Relaxed structures: Pnma Ir2Si(010) on Fm-3m MgO(100)

2 cells of Ir2Si(010) on 9 of MgO(100), with [101] along [011]; the film is strained by +2.6% and −4.6% in the plane and +1.4% along its normal. The learned potential PET-MAD placed the film on the substrate, for up to three pairs of terminations. DFT then relaxed up to 6 Å on each side of the interface, with the rest of the substrate held and the rest of the film rigid, and the same atoms of each slab alone.

The interface (48 Ir, 81 Mg, 81 O and 24 Si atoms), relaxed in r2SCAN+rVV10:
234
Lattice="-8.8772 0 0 -2.9591 -8.8772 0 0 0 43.2" pbc="T T F"
O -10.359 -7.398 6.741
O -7.4 -7.398 6.741
O -4.441 -7.398 6.741
O -7.4 -4.439 6.741
O -4.441 -4.439 6.741
O -1.482 -4.439 6.741
O -7.4 -1.48 6.741
O -4.441 -1.48 6.741
O -1.482 -1.48 6.741
Mg -8.88 -5.918 6.757
Mg -5.921 -5.918 6.757
Mg -2.962 -5.918 6.757
Mg -8.88 -2.959 6.757
Mg -5.921 -2.959 6.757
Mg -2.962 -2.959 6.757
Mg -5.921 0 6.757
Mg -2.962 0 6.757
Mg -0.003 0 6.757
Mg -10.359 -7.398 8.845
Mg -7.4 -7.398 8.845
Mg -4.441 -7.398 8.845
Mg -7.4 -4.439 8.845
Mg -4.441 -4.439 8.845
Mg -1.482 -4.439 8.845
Mg -7.4 -1.48 8.845
Mg -4.441 -1.48 8.845
Mg -1.482 -1.48 8.845
O -8.88 -5.919 8.864
O -5.921 -5.919 8.864
O -2.962 -5.919 8.864
O -8.88 -2.96 8.864
O -5.921 -2.96 8.864
O -2.962 -2.96 8.864
O -5.921 -0.001 8.864
O -2.962 -0.001 8.864
O -0.003 -0.001 8.864
Mg -8.879 -5.918 10.94
Mg -5.92 -5.918 10.94
Mg -2.961 -5.918 10.94
Mg -8.879 -2.959 10.94
Mg -5.92 -2.959 10.94
Mg -2.961 -2.959 10.94
Mg -5.92 0 10.94
Mg -2.961 0 10.94
Mg -0.002 0 10.94
O -10.358 -7.398 10.957
O -7.4 -7.398 10.957
O -4.44 -7.398 10.957
O -7.4 -4.439 10.957
O -4.44 -4.439 10.957
O -1.481 -4.439 10.957
O -7.4 -1.48 10.957
O -4.44 -1.48 10.957
O -1.481 -1.48 10.957
Mg -10.357 -7.398 13.04
Mg -7.398 -7.398 13.04
Mg -4.439 -7.398 13.04
O -8.877 -5.918 13.04
O -5.918 -5.918 13.04
O -2.959 -5.918 13.04
Mg -7.398 -4.439 13.04
Mg -4.439 -4.439 13.04
Mg -1.48 -4.439 13.04
O -8.877 -2.959 13.04
O -5.918 -2.959 13.04
O -2.959 -2.959 13.04
Mg -7.398 -1.48 13.04
Mg -4.439 -1.48 13.04
Mg -1.48 -1.48 13.04
O -5.918 0 13.04
O -2.959 0 13.04
O 0 0 13.04
O -10.357 -7.398 15.133
O -7.398 -7.398 15.133
O -4.439 -7.398 15.133
Mg -8.877 -5.918 15.133
Mg -5.918 -5.918 15.133
Mg -2.959 -5.918 15.133
O -7.398 -4.439 15.133
O -4.439 -4.439 15.133
O -1.48 -4.439 15.133
Mg -8.877 -2.959 15.133
Mg -5.918 -2.959 15.133
Mg -2.959 -2.959 15.133
O -7.398 -1.48 15.133
O -4.439 -1.48 15.133
O -1.48 -1.48 15.133
Mg -5.918 0 15.133
Mg -2.959 0 15.133
Mg 0 0 15.133
Mg -10.357 -7.398 17.225
Mg -7.398 -7.398 17.225
Mg -4.439 -7.398 17.225
O -8.877 -5.918 17.225
O -5.918 -5.918 17.225
O -2.959 -5.918 17.225
Mg -7.398 -4.439 17.225
Mg -4.439 -4.439 17.225
Mg -1.48 -4.439 17.225
O -8.877 -2.959 17.225
O -5.918 -2.959 17.225
O -2.959 -2.959 17.225
Mg -7.398 -1.48 17.225
Mg -4.439 -1.48 17.225
Mg -1.48 -1.48 17.225
O -5.918 0 17.225
O -2.959 0 17.225
O 0 0 17.225
Mg -8.88 -8.874 19.326
Mg -5.917 -8.875 19.325
Mg -2.959 -8.876 19.329
O -10.358 -7.383 19.325
O -7.401 -7.383 19.322
O -4.437 -7.385 19.323
Mg -8.879 -5.919 19.326
Mg -5.916 -5.915 19.331
Mg -2.964 -5.915 19.332
O -10.355 -4.439 19.326
O -7.404 -4.439 19.326
O -4.439 -4.439 19.331
Mg -8.878 -2.958 19.326
Mg -5.917 -2.964 19.33
Mg -2.963 -2.962 19.329
O -7.401 -1.492 19.323
O -4.44 -1.489 19.319
O -1.478 -1.492 19.322
O -8.88 -8.87 21.381
O -5.915 -8.872 21.375
Mg -10.367 -7.407 21.433
Mg -7.396 -7.409 21.424
Mg -4.434 -7.406 21.428
Mg -7.399 -4.439 21.407
Mg -1.487 -4.436 21.401
Mg -7.393 -1.47 21.424
Mg -4.443 -1.465 21.408
Mg -1.481 -1.466 21.426
O -0.001 -0.001 21.391
O -8.885 -5.873 21.486
O -5.931 -5.89 21.454
O -2.952 -5.885 21.473
Mg -4.444 -4.438 21.462
O -8.88 -3.003 21.482
O -5.932 -2.991 21.451
O -2.95 -2.989 21.45
O -7.376 -1.479 23.444
O -4.431 -1.443 23.422
O -10.365 -7.415 23.462
O -7.383 -7.421 23.453
O -4.448 -7.422 23.477
O -1.492 -1.45 23.452
Mg -2.96 -0.002 23.52
Mg -11.829 -8.872 23.581
Mg -8.88 -6.068 23.598
Mg -5.873 -6 23.581
O -4.46 -4.428 23.625
Mg -5.864 -2.86 23.61
Mg -3.018 -2.861 23.573
Mg -8.876 -2.807 23.608
Mg -5.923 -0.018 23.55
Mg -3.005 -6.002 23.653
O -7.419 -4.499 23.834
O -1.489 -4.375 23.866
Si -7.378 -4.503 25.627
Si -1.581 -4.289 25.639
Ir -5.043 -4.315 26.131
Ir -10.868 -8.673 26.425
Si -7.682 -8.417 26.382
Ir -5.576 -7.137 26.404
Ir -8.92 -6.32 26.428
Ir -8.662 -2.698 26.431
Ir -2.829 -2.265 26.387
Ir -5.859 -1.639 26.398
Ir -2.881 -6.075 26.488
Si -1.324 -0.352 26.457
Si -4.824 -5.687 28.224
Si -4.472 -2.208 28.238
Ir -6.551 -3.508 28.278
Si -7.696 -1.333 28.311
Ir -3.3 -0.089 28.344
Ir -8.947 -8.463 28.45
Ir -3.695 -7.852 28.445
Si -10.438 -6.584 28.381
Ir -7.155 -6.264 28.427
Ir -9.162 -4.445 28.432
Ir -3.032 -4.089 28.413
Ir -1.213 -1.823 28.515
Ir -5.844 -1.645 30.343
Ir -10.87 -8.716 30.38
Si -7.53 -8.36 30.384
Ir -5.477 -7.101 30.417
Ir -9.024 -6.438 30.418
Ir -2.873 -6.056 30.394
Si -7.27 -4.771 30.366
Ir -4.921 -4.277 30.357
Si -1.633 -3.904 30.372
Ir -8.401 -2.673 30.409
Ir -3.158 -2.007 30.41
Si -1.389 -0.33 30.425
Ir -8.935 -8.549 32.401
Ir -3.658 -7.873 32.403
Si -10.456 -6.623 32.399
Ir -7.15 -6.279 32.421
Si -4.819 -5.744 32.392
Ir -9.184 -4.479 32.418
Ir -3.017 -4.11 32.401
Ir -6.617 -3.434 32.403
Si -4.538 -2.185 32.399
Ir -1.232 -1.84 32.421
Si -7.778 -1.305 32.392
Ir -3.266 -0.04 32.418
Ir -10.82 -8.702 34.378
Ir -5.45 -7.068 34.396
Ir -9.085 -6.453 34.374
Ir -2.902 -6.087 34.419
Ir -4.902 -4.263 34.378
Ir -8.409 -2.629 34.396
Ir -3.167 -2.015 34.374
Ir -5.861 -1.649 34.419
Si -7.59 -8.362 34.453
Si -7.267 -4.786 34.453
Si -1.671 -3.923 34.453
Si -1.349 -0.347 34.453
Ir -9.226 -4.446 36.343
Ir -3.308 -0.007 36.343
Ir -9.024 -8.492 36.391
Ir -3.596 -7.893 36.378
Ir -7.163 -6.241 36.385
Ir -3.106 -4.054 36.391
Ir -6.555 -3.454 36.378
Ir -1.245 -1.803 36.385
Si -10.395 -6.505 36.498
Si -4.841 -5.789 36.459
Si -4.477 -2.066 36.498
Si -7.8 -1.35 36.459

The strained slab of Pnma Ir2Si(010) alone (48 Ir and 24 Si atoms), relaxed in r2SCAN+rVV10:
72
Lattice="-8.8772 0 0 -2.9591 -8.8772 0 0 0 24" pbc="T T F"
Si -7.683 -8.503 6.87
Si -7.315 -4.722 6.947
Si -1.765 -4.064 6.87
Si -1.397 -0.283 6.947
Ir -10.897 -8.764 6.999
Ir -5.615 -7.087 7.009
Ir -9.014 -6.516 7.02
Ir -2.905 -6.123 7.033
Ir -4.979 -4.325 6.999
Ir -8.574 -2.649 7.009
Ir -3.096 -2.077 7.02
Ir -5.865 -1.685 7.033
Si -10.502 -6.637 8.938
Si -4.858 -5.759 8.936
Ir -9.274 -4.469 8.932
Si -4.583 -2.198 8.939
Si -7.817 -1.321 8.936
Ir -3.356 -0.03 8.932
Ir -9.004 -8.521 9.012
Ir -3.738 -7.898 9.019
Ir -7.23 -6.269 9.024
Ir -3.086 -4.082 9.012
Ir -6.697 -3.46 9.019
Ir -1.312 -1.83 9.023
Ir -10.921 -8.7 10.977
Si -7.604 -8.328 10.979
Ir -5.539 -7.095 11.008
Ir -9.116 -6.422 10.981
Ir -2.943 -6.035 10.976
Si -7.352 -4.77 11.004
Ir -5.003 -4.261 10.977
Si -1.686 -3.889 10.979
Ir -8.498 -2.656 11.008
Ir -3.198 -1.983 10.981
Ir -5.902 -1.597 10.976
Si -1.433 -0.332 11.004
Ir -9.003 -8.535 12.999
Ir -3.726 -7.859 13
Si -10.524 -6.609 12.996
Ir -7.218 -6.265 13.018
Si -4.886 -5.73 12.989
Ir -9.252 -4.465 13.015
Ir -3.085 -4.096 12.999
Ir -6.685 -3.42 13
Si -4.606 -2.171 12.996
Ir -1.299 -1.826 13.018
Si -7.845 -1.291 12.989
Ir -3.334 -0.026 13.015
Ir -10.888 -8.688 14.976
Ir -5.518 -7.054 14.994
Ir -9.153 -6.439 14.972
Ir -2.97 -6.073 15.016
Ir -4.97 -4.249 14.976
Ir -8.477 -2.615 14.994
Ir -3.235 -2.001 14.972
Ir -5.929 -1.635 15.016
Si -7.657 -8.348 15.051
Si -7.335 -4.772 15.051
Si -1.739 -3.909 15.051
Si -1.417 -0.333 15.051
Ir -6.335 -8.87 16.941
Ir -9.294 -4.431 16.941
Ir -9.092 -8.478 16.989
Ir -3.664 -7.879 16.976
Ir -7.231 -6.227 16.983
Ir -3.174 -4.04 16.989
Ir -6.623 -3.44 16.976
Ir -1.313 -1.789 16.983
Si -10.463 -6.491 17.095
Si -4.909 -5.775 17.056
Si -4.545 -2.052 17.095
Si -7.868 -1.336 17.056
